Relaxed surfaces of Al5Ta8Sc29Ag38 (P4/mmm)

Miller indices refer to the conventional cell with roughly a = 3.4 Å, c = 128.2 Å. A slab's termination, or an adsorbate's site, needn't be the most stable one. Unless it was free, the lattice is the bulk crystal's, which may come from another functional.

A (001) slab (38 Ag, 5 Al, 29 Sc and 8 Ta atoms), relaxed in r2SCAN with the first 74 atoms held:
80
Lattice="3.4617 0 0 0 3.4617 0 0 0 139.7146" pbc="T T F"
Ta 1.731 1.731 12.052
Ta 0 0 13.634
Ta 1.731 1.731 15.144
Al 0 0 16.583
Ta 1.731 1.731 18.021
Ta 0 0 19.532
Ta 1.731 1.731 21.114
Ta 0 0 22.595
Al 1.731 1.731 23.998
Sc 0 0 25.716
Ag 1.731 1.731 27.39
Sc 0 0 29.062
Al 1.731 1.731 30.748
Sc 0 0 32.408
Ag 1.731 1.731 34.007
Sc 0 0 35.757
Ag 1.731 1.731 37.452
Sc 0 0 39.117
Ag 1.731 1.731 40.804
Sc 0 0 42.481
Ag 1.731 1.731 44.155
Sc 0 0 45.84
Ag 1.731 1.731 47.517
Sc 0 0 49.201
Ag 1.731 1.731 50.939
Sc 0 0 52.569
Ag 1.731 1.731 54.101
Ag 0 0 55.6
Sc 1.731 1.731 57.126
Ag 0 0 58.645
Ag 1.731 1.731 60.147
Sc 0 0 61.665
Ag 1.731 1.731 63.186
Ag 0 0 64.687
Sc 1.731 1.731 66.207
Ag 0 0 67.726
Ag 1.731 1.731 69.227
Sc 0 0 70.747
Ag 1.731 1.731 72.266
Ag 0 0 73.768
Sc 1.731 1.731 75.287
Ag 0 0 76.806
Ag 1.731 1.731 78.308
Sc 0 0 79.827
Ag 1.731 1.731 81.347
Ag 0 0 82.849
Sc 1.731 1.731 84.367
Ag 0 0 85.887
Ag 1.731 1.731 87.389
Sc 0 0 88.908
Ag 1.731 1.731 90.427
Ag 0 0 91.929
Sc 1.731 1.731 93.447
Ag 0 0 94.968
Ag 1.731 1.731 96.469
Sc 0 0 97.99
Ag 1.731 1.731 99.508
Ag 0 0 101.01
Sc 1.731 1.731 102.529
Ag 0 0 104.055
Ag 1.731 1.731 105.554
Sc 0 0 107.086
Ag 1.731 1.731 108.716
Sc 0 0 110.454
Ag 1.731 1.731 112.137
Sc 0 0 113.815
Ag 1.731 1.731 115.5
Sc 0 0 117.174
Ag 1.731 1.731 118.851
Sc 0 0 120.538
Ag 1.731 1.731 122.203
Sc 0 0 123.898
Ag 1.731 1.731 125.648
Sc 0 0 127.247
Sc 0 0 7.555
Al 1.731 1.731 9.167
Ta 0 0 10.566
Al 1.731 1.731 128.898
Sc 0 0 130.604
Ag 1.731 1.731 132.171

A (001) slab (38 Ag, 5 Al, 29 Sc and 8 Ta atoms), relaxed in r2SCAN with the first 74 atoms held:
80
Lattice="3.4617 0 0 0 3.4617 0 0 0 139.7906" pbc="T T F"
Ag 1.731 1.731 12.468
Sc 0 0 14.142
Al 1.731 1.731 15.86
Ta 0 0 17.263
Ta 1.731 1.731 18.745
Ta 0 0 20.326
Ta 1.731 1.731 21.837
Al 0 0 23.275
Ta 1.731 1.731 24.714
Ta 0 0 26.224
Ta 1.731 1.731 27.806
Ta 0 0 29.288
Al 1.731 1.731 30.691
Sc 0 0 32.408
Ag 1.731 1.731 34.083
Sc 0 0 35.754
Al 1.731 1.731 37.44
Sc 0 0 39.101
Ag 1.731 1.731 40.699
Sc 0 0 42.45
Ag 1.731 1.731 44.145
Sc 0 0 45.809
Ag 1.731 1.731 47.496
Sc 0 0 49.173
Ag 1.731 1.731 50.847
Sc 0 0 52.532
Ag 1.731 1.731 54.21
Sc 0 0 55.894
Ag 1.731 1.731 57.632
Sc 0 0 59.261
Ag 1.731 1.731 60.793
Ag 0 0 62.293
Sc 1.731 1.731 63.818
Ag 0 0 65.338
Ag 1.731 1.731 66.84
Sc 0 0 68.358
Ag 1.731 1.731 69.879
Ag 0 0 71.38
Sc 1.731 1.731 72.9
Ag 0 0 74.418
Ag 1.731 1.731 75.92
Sc 0 0 77.439
Ag 1.731 1.731 78.959
Ag 0 0 80.46
Sc 1.731 1.731 81.98
Ag 0 0 83.499
Ag 1.731 1.731 85.001
Sc 0 0 86.52
Ag 1.731 1.731 88.039
Ag 0 0 89.541
Sc 1.731 1.731 91.06
Ag 0 0 92.58
Ag 1.731 1.731 94.081
Sc 0 0 95.601
Ag 1.731 1.731 97.12
Ag 0 0 98.621
Sc 1.731 1.731 100.14
Ag 0 0 101.66
Ag 1.731 1.731 103.161
Sc 0 0 104.682
Ag 1.731 1.731 106.2
Ag 0 0 107.702
Sc 1.731 1.731 109.222
Ag 0 0 110.747
Ag 1.731 1.731 112.246
Sc 0 0 113.778
Ag 1.731 1.731 115.408
Sc 0 0 117.146
Ag 1.731 1.731 118.83
Sc 0 0 120.507
Ag 1.731 1.731 122.193
Sc 0 0 123.867
Ag 1.731 1.731 125.544
Sc 0 0 127.23
Sc 0 0 7.589
Al 1.731 1.731 9.135
Sc 0 0 10.827
Ag 1.731 1.731 128.867
Sc 0 0 130.609
Ag 1.731 1.731 132.189
